Relaxed structures from a DFT study of the 30° Shockley partial in Ge (Fd-3m)

They can include metastable forms and reference structures, such as a clean host or a free molecule. Learned potentials proposed many of the starting structures, and made any amorphous part.

A clean dipole's atoms and cell (Ge284), relaxed in r2SCAN:
284
Lattice="21.2304 -19.5294 1.0887 20.3731 19.5294 -1.2608 0 0 8.0304" pbc="T T T"
Ge 27.299 10.048 -0.58
Ge 25.005 6.855 -0.457
Ge 24.975 9.294 -0.48
Ge 13.342 10.213 -0.515
Ge 27.307 12.507 -0.535
Ge 13.352 12.713 -0.51
Ge 22.689 6.065 -0.397
Ge 18.002 6.867 -0.408
Ge 17.999 9.323 -0.439
Ge 20.33 10.121 -0.433
Ge 20.35 12.572 -0.418
Ge 15.711 13.437 -0.437
Ge 22.679 13.364 -0.439
Ge 22.759 15.808 -0.376
Ge 18.112 16.674 -0.355
Ge 22.751 3.623 -0.31
Ge 25.21 -0.441 -0.06
Ge 27.54 0.338 -0.116
Ge 20.574 0.396 -0.1
Ge 25.27 -2.873 0.14
Ge 18.271 -2.841 0.102
Ge 15.948 -3.649 0.185
Ge 29.956 -3.548 0.297
Ge 13.615 -6.686 0.412
Ge 29.989 -6.032 0.372
Ge 9.229 -6.177 0.63
Ge 32.214 -2.518 0.637
Ge 9.129 -3.749 0.748
Ge 36.988 -3.639 0.71
Ge 11.085 -2.284 0.798
Ge 4.731 -2.941 0.856
Ge 4.889 -0.482 0.939
Ge 39.522 -0.394 0.857
Ge 9.697 -0.057 0.935
Ge 37.227 0.473 0.907
Ge 32.359 0.075 0.992
Ge 2.595 0.375 0.99
Ge 37.498 2.925 1.027
Ge 5.154 3.627 1.13
Ge 32.965 3.73 1.149
Ge 30.887 2.345 1.23
Ge 9.904 2.506 1.204
Ge 32.977 6.162 1.223
Ge 7.57 6.819 1.242
Ge 12.189 5.966 1.444
Ge 28.502 6.742 1.372
Ge 28.461 9.225 1.407
Ge 12.192 3.466 1.501
Ge 26.168 6.041 1.542
Ge 14.496 6.87 1.537
Ge 14.499 9.356 1.506
Ge 23.814 10.099 1.535
Ge 26.147 13.3 1.496
Ge 26.249 3.605 1.625
Ge 19.189 6.079 1.613
Ge 21.514 6.868 1.605
Ge 21.493 9.312 1.574
Ge 16.837 10.144 1.561
Ge 23.821 12.539 1.557
Ge 16.861 12.604 1.573
Ge 19.198 13.393 1.592
Ge 19.262 15.844 1.643
Ge 21.602 16.638 1.631
Ge 16.915 2.837 1.665
Ge 23.932 2.818 1.707
Ge 19.241 3.637 1.697
Ge 14.735 -0.415 1.82
Ge 21.767 -0.416 1.912
Ge 17.046 0.408 1.854
Ge 24.072 0.384 1.923
Ge 28.723 -0.282 1.98
Ge 19.437 -3.643 2.131
Ge 21.769 -2.854 2.104
Ge 24.036 -16.695 2.204
Ge 19.447 -15.822 2.244
Ge 24.17 -6.897 2.229
Ge 19.494 -6.084 2.225
Ge 26.473 -3.637 2.178
Ge 14.778 -2.816 2.178
Ge 26.447 -13.451 2.271
Ge 19.496 -13.376 2.295
Ge 21.821 -12.589 2.266
Ge 28.822 -10.225 2.336
Ge 21.842 -10.14 2.272
Ge 24.171 -9.35 2.271
Ge 17.202 -9.301 2.331
Ge 17.168 -6.857 2.296
Ge 26.505 -6.101 2.267
Ge 28.795 -2.732 2.265
Ge 14.895 -12.509 2.394
Ge 14.873 -10.049 2.435
Ge 31.129 -9.354 2.447
Ge 31.142 -6.867 2.41
Ge 10.341 -9.355 2.578
Ge 12.544 -5.861 2.555
Ge 33.427 -5.934 2.577
Ge 33.421 -3.406 2.648
Ge 10.332 -6.912 2.653
Ge 12.387 -3.266 2.663
Ge 35.839 -2.793 2.722
Ge 5.818 -3.794 2.873
Ge 8.131 -2.998 2.859
Ge 8.279 -0.558 2.877
Ge 36.031 -0.344 2.902
Ge 40.718 0.413 2.871
Ge 1.416 -0.432 2.999
Ge 6.03 0.347 2.964
Ge 33.756 0.57 3.007
Ge 6.295 2.788 3.136
Ge 34.121 2.984 3.131
Ge 36.407 3.785 3.051
Ge 8.7 3.441 3.186
Ge 31.849 6.945 3.25
Ge 29.756 3.336 3.296
Ge 8.723 5.944 3.253
Ge 29.655 5.872 3.352
Ge 11.029 6.828 3.417
Ge 11.046 9.317 3.386
Ge 27.307 10.043 3.439
Ge 24.975 9.296 3.533
Ge 13.344 10.212 3.499
Ge 27.297 12.505 3.488
Ge 13.354 12.711 3.506
Ge 13.372 2.672 3.578
Ge 27.386 2.762 3.638
Ge 15.698 3.583 3.647
Ge 15.669 6.055 3.569
Ge 22.687 6.066 3.615
Ge 18.005 6.867 3.609
Ge 25.006 6.855 3.555
Ge 17.997 9.324 3.575
Ge 20.329 10.119 3.581
Ge 20.348 12.571 3.595
Ge 15.712 13.438 3.579
Ge 22.677 13.36 3.574
Ge 22.718 15.805 3.633
Ge 20.428 2.835 3.723
Ge 22.749 3.623 3.702
Ge 18.123 16.674 3.663
Ge 18.291 -0.409 3.847
Ge 13.562 0.215 3.878
Ge 20.587 0.394 3.875
Ge 25.232 -0.434 3.957
Ge 27.568 0.358 4.029
Ge 22.952 -3.658 4.126
Ge 18.243 -2.843 4.128
Ge 20.566 -16.658 4.24
Ge 22.901 -15.863 4.221
Ge 20.667 -6.883 4.237
Ge 22.994 -6.101 4.223
Ge 15.899 -3.635 4.208
Ge 25.283 -2.866 4.16
Ge 22.967 -13.413 4.269
Ge 25.301 -12.624 4.279
Ge 18.363 -12.545 4.313
Ge 25.33 -10.167 4.286
Ge 18.363 -10.105 4.328
Ge 27.669 -9.386 4.333
Ge 20.685 -9.326 4.28
Ge 27.676 -6.909 4.299
Ge 15.988 -6.077 4.311
Ge 29.951 -3.542 4.343
Ge 16.044 -13.303 4.388
Ge 29.988 -6.028 4.389
Ge 13.727 -9.212 4.459
Ge 11.649 -1.484 4.523
Ge 11.468 -10.145 4.569
Ge 13.645 -6.734 4.574
Ge 9.218 -6.143 4.694
Ge 36.995 -3.637 4.727
Ge 32.209 -2.504 4.651
Ge 9.443 -3.708 4.802
Ge 4.667 -2.936 4.859
Ge 39.522 -0.394 4.871
Ge 9.623 0.07 4.85
Ge 37.223 0.468 4.921
Ge 4.886 -0.481 4.973
Ge 32.35 0.097 4.997
Ge 2.595 0.378 5.022
Ge 37.491 2.919 5.039
Ge 30.929 2.38 5.232
Ge 9.872 2.573 5.197
Ge 5.159 3.627 5.151
Ge 32.988 3.757 5.16
Ge 32.987 6.182 5.238
Ge 7.578 6.804 5.263
Ge 28.498 6.734 5.392
Ge 28.462 9.216 5.426
Ge 12.169 3.509 5.511
Ge 12.18 5.995 5.46
Ge 14.5 9.359 5.523
Ge 23.82 10.104 5.55
Ge 26.144 13.308 5.509
Ge 26.236 3.614 5.641
Ge 26.16 6.045 5.558
Ge 19.206 6.103 5.628
Ge 14.493 6.875 5.555
Ge 21.528 6.882 5.62
Ge 21.498 9.323 5.589
Ge 16.838 10.144 5.577
Ge 23.82 12.543 5.573
Ge 16.863 12.603 5.589
Ge 19.2 13.392 5.608
Ge 23.923 2.814 5.721
Ge 16.954 2.878 5.684
Ge 19.271 3.668 5.716
Ge 19.266 15.841 5.667
Ge 21.607 16.636 5.661
Ge 15.034 -0.319 5.812
Ge 17.276 0.473 5.847
Ge 21.722 -0.413 5.93
Ge 24.043 0.379 5.933
Ge 28.98 -0.239 6.02
Ge 19.447 -3.642 6.136
Ge 21.773 -2.851 6.112
Ge 24.038 -16.692 6.222
Ge 24.168 -6.904 6.243
Ge 19.5 -6.082 6.241
Ge 26.477 -3.646 6.198
Ge 14.8 -2.735 6.243
Ge 19.44 -15.825 6.258
Ge 26.45 -13.452 6.29
Ge 19.493 -13.379 6.311
Ge 21.818 -12.592 6.279
Ge 21.84 -10.143 6.287
Ge 24.167 -9.354 6.285
Ge 17.206 -9.295 6.345
Ge 17.176 -6.855 6.309
Ge 26.496 -6.102 6.283
Ge 28.763 -2.7 6.288
Ge 14.9 -12.488 6.417
Ge 28.826 -10.234 6.355
Ge 31.144 -6.871 6.424
Ge 14.871 -10.024 6.459
Ge 31.132 -9.361 6.462
Ge 12.516 -5.608 6.507
Ge 10.335 -9.355 6.597
Ge 10.422 -6.917 6.641
Ge 33.427 -5.932 6.59
Ge 33.422 -3.402 6.655
Ge 8.104 -2.98 6.74
Ge 35.839 -2.791 6.736
Ge 5.798 -3.783 6.827
Ge 12.472 -1.949 6.819
Ge 8.389 -0.563 6.901
Ge 36.025 -0.341 6.922
Ge 40.71 0.415 6.887
Ge 1.4 -0.433 7.013
Ge 6.099 0.328 6.979
Ge 33.742 0.569 7.014
Ge 34.114 2.982 7.147
Ge 36.405 3.776 7.069
Ge 6.303 2.778 7.155
Ge 8.71 3.42 7.229
Ge 29.759 3.319 7.301
Ge 8.729 5.931 7.286
Ge 31.849 6.942 7.268
Ge 29.658 5.861 7.368
Ge 11.029 6.829 7.444
Ge 11.045 9.318 7.408
Ge 13.356 2.656 7.551
Ge 27.383 2.758 7.64
Ge 15.668 6.046 7.58
Ge 13.596 0.188 7.695
Ge 20.433 2.834 7.745
Ge 15.681 3.573 7.655
Ge 18.269 -0.402 7.932
Ge 22.94 -3.663 8.144
Ge 22.899 -15.86 8.235
Ge 22.993 -6.104 8.238
Ge 20.565 -16.657 8.253
Ge 22.965 -13.411 8.283
Ge 25.299 -12.62 8.293
Ge 18.362 -12.546 8.33
Ge 25.329 -10.165 8.299
Ge 18.362 -10.105 8.344
Ge 27.668 -9.383 8.345
Ge 20.684 -9.328 8.295
Ge 20.667 -6.885 8.254
Ge 27.676 -6.909 8.309
Ge 15.989 -6.081 8.323
Ge 16.045 -13.314 8.4
Ge 13.718 -9.181 8.494
Ge 11.472 -10.147 8.58
